Relaxed structures: RbNaHI

The amount of Te in RbNaHI was varied, by putting it in place of one I atom in cells of 32 and 16 atoms. In each cell the atoms and the lattice relaxed.

RbNaHI (P4mm), relaxed in LDA (SIESTA):
{"group": "P4mm", "cell": {"a": 4.171, "c": 7.127}, "sites": [["H", "1a", 0, 0, 0.0779], ["I", "1b", 0.5, 0.5, 0.5082], ["Na", "1a", 0, 0, 0.3798], ["Rb", "1b", 0.5, 0.5, 0.001]]}

Te substituting for I in RbNaHI (P4mm), 12.5% Te, spin-polarized, relaxed in PBE (GPAW):
{"group": "I4mm", "cell": {"a": 12.234, "c": 14.926}, "sites": [["H", "8d", 0, 0.2511, 0.5429], ["H", "8d", 0, 0.2523, 0.0397], ["I", "2a", 0, 0, 0.7537], ["I", "4b", 0, 0.5, 0.2523], ["I", "8c", 0.249, 0.249, 0.2535], ["Na", "8d", 0, 0.2492, 0.1871], ["Na", "8d", 0, 0.2506, 0.6895], ["Rb", "2a", 0, 0, 0.0023], ["Rb", "2a", 0, 0, 0.5002], ["Rb", "4b", 0, 0.5, 0.4999], ["Rb", "8c", 0.2482, 0.2482, 0.5005], ["Te", "2a", 0, 0, 0.254]]}

Te substituting for I in RbNaHI (P4mm), 12.5% Te, spin-polarized, relaxed in LDA (SIESTA):
{"group": "I4mm", "cell": {"a": 11.777, "c": 14.275}, "sites": [["H", "8d", 0, 0.2515, 0.5401], ["H", "8d", 0, 0.2523, 0.0374], ["I", "2a", 0, 0, 0.7533], ["I", "4b", 0, 0.5, 0.2524], ["I", "8c", 0.2498, 0.2498, 0.756], ["Na", "8d", 0, 0.2482, 0.1892], ["Na", "8d", 0, 0.2506, 0.6905], ["Rb", "2a", 0, 0, 0.0004], ["Rb", "2a", 0, 0, 0.4988], ["Rb", "4b", 0, 0.5, 0.4991], ["Rb", "8c", 0.2484, 0.2484, 0.5017], ["Te", "2a", 0, 0, 0.2526]]}

Te substituting for I in RbNaHI (P4mm), 25% Te, spin-polarized, relaxed in PBE (GPAW):
{"group": "I4mm", "cell": {"a": 8.606, "c": 14.992}, "sites": [["H", "8c", 0.2496, 0.2496, 0.7911], ["I", "2a", 0, 0, 0.0027], ["I", "4b", 0, 0.5, 0.0044], ["Na", "8c", 0.2496, 0.2496, 0.4375], ["Rb", "2a", 0, 0, 0.2521], ["Rb", "2a", 0, 0, 0.7497], ["Rb", "4b", 0, 0.5, 0.2501], ["Te", "2a", 0, 0, 0.5054]]}

Te substituting for I in RbNaHI (P4mm), 25% Te, spin-polarized, relaxed in LDA (SIESTA) (doubtful):
{"group": "I4mm", "cell": {"a": 8.211, "c": 14.466}, "sites": [["H", "8c", 0.2493, 0.2493, 0.7888], ["I", "2a", 0, 0, 0.0034], ["I", "4b", 0, 0.5, 0.0092], ["Na", "8c", 0.2495, 0.2495, 0.4369], ["Rb", "2a", 0, 0, 0.2501], ["Rb", "2a", 0, 0, 0.7488], ["Rb", "4b", 0, 0.5, 0.2519], ["Te", "2a", 0, 0, 0.506]]}
